Relaxed point defects in Zr7N8 (P-1)

Each is one defect in a periodic cell, named by the atoms that it adds and removes. Nearby atoms may have rearranged, and its site needn't be the most stable one. Unless it was free, the lattice is the bulk crystal's, which may come from another functional.

C in place of one N atom (CN39Zr35), relaxed in r2SCAN:
75
Lattice="4.6391 -5.8349 6.1711 7.4571 0.3177 -6.1756 0.8671 4.8729 12.3487" pbc="T T T"
N 4.585 0.837 -1.892
N 7.498 -0.667 -1.066
Zr 8.272 1.413 -0.83
Zr 5.572 0.001 -0.007
N 7.43 -3.462 0.4
N 6.488 2.051 0.396
Zr 2.884 -1.408 0.816
Zr 8.461 -1.415 0.827
N 10.164 -4.859 1.058
N 3.682 0.654 1.067
N 9.231 0.663 1.067
Zr 5.589 -2.852 1.592
N 1.017 -0.851 1.882
N 6.589 -0.848 1.875
Zr 8.343 -4.333 2.327
Zr 1.817 1.188 2.307
Zr 7.391 1.18 2.328
N 3.673 -2.31 2.677
N 9.239 -2.308 2.703
N 8.31 3.205 2.693
N 6.534 -3.528 3.464
N 5.588 1.987 3.477
Zr 1.88 -1.5 3.844
Zr 7.442 -1.505 3.849
N 2.686 0.518 4.316
N 8.257 0.521 4.295
Zr 4.631 -2.983 4.603
Zr 10.197 -2.991 4.576
Zr 3.676 2.524 4.582
N 5.604 -0.97 5.096
Zr 7.33 -4.42 5.348
Zr 6.381 1.079 5.351
N 2.773 -2.368 5.772
N 8.369 -2.37 5.769
N 7.409 3.134 5.769
Zr 4.64 -5.825 6.167
Zr 3.699 -0.323 6.185
Zr 9.261 -0.321 6.173
C 5.546 -3.789 6.566
N 4.606 1.732 6.575
N 10.179 1.724 6.569
Zr 6.564 -1.766 6.994
Zr 5.632 3.776 7
N 7.361 0.364 7.234
Zr 3.718 -3.165 7.76
Zr 9.28 -3.175 7.761
Zr 2.765 2.343 7.769
Zr 8.339 2.347 7.765
N 4.699 -1.152 8.063
N 10.28 -1.166 8.051
Zr 5.522 0.857 8.498
Zr 11.09 0.863 8.5
N 7.386 -2.622 8.88
N 6.432 2.889 8.867
N 4.647 -3.842 9.666
N 3.709 1.663 9.652
N 9.285 1.668 9.651
Zr 5.574 -1.824 10.013
Zr 11.144 -1.831 10.015
Zr 4.628 3.689 10.019
N 6.38 0.201 10.47
N 11.935 0.192 10.456
Zr 1.797 2.205 10.755
Zr 7.374 2.207 10.753
N 3.727 -1.304 11.286
N 9.305 -1.309 11.28
N 2.786 4.193 11.277
Zr 4.506 0.776 11.518
Zr 10.076 0.767 11.52
N 6.477 -2.697 11.947
N 5.534 2.818 11.949
Zr 7.386 -0.644 12.347
Zr 4.696 -2.054 13.17
N 5.47 0.025 13.411
N 8.398 -1.488 14.22
